Relaxed structures from a DFT study of gaseous MoCl2Br; name: bromodichloromolybdenum

They can include metastable forms and fragments. An ion may have rearranged or come apart. Learned potentials proposed many of the starting structures.

The neutral form of MoCl2Br (1 Br, 2 Cl and 1 Mo atoms, quartet), relaxed in ωB97X-D3(BJ):
4
pbc="F F F"
Mo -0.026 -0.027 -0.01
Cl 0.487 -2.198 0.114
Cl -2.046 0.619 -0.716
Br 1.585 1.606 0.612

The cation of MoCl2Br (1 Br, 2 Cl and 1 Mo atoms, charge +1, triplet), relaxed in ωB97X-D3(BJ):
4
pbc="F F F"
Mo -0.079 -0.088 -0.052
Cl 0.611 -2.117 0.123
Cl -1.973 0.701 -0.698
Br 1.441 1.504 0.627

The anion of MoCl2Br (1 Br, 2 Cl and 1 Mo atoms, charge -1, quintet), relaxed in ωB97X-D3(BJ):
4
pbc="F F F"
Mo -0.038 0.217 -0.005
Cl 0.378 -2.092 0.069
Cl -2.286 0.263 -0.818
Br 1.946 1.611 0.754
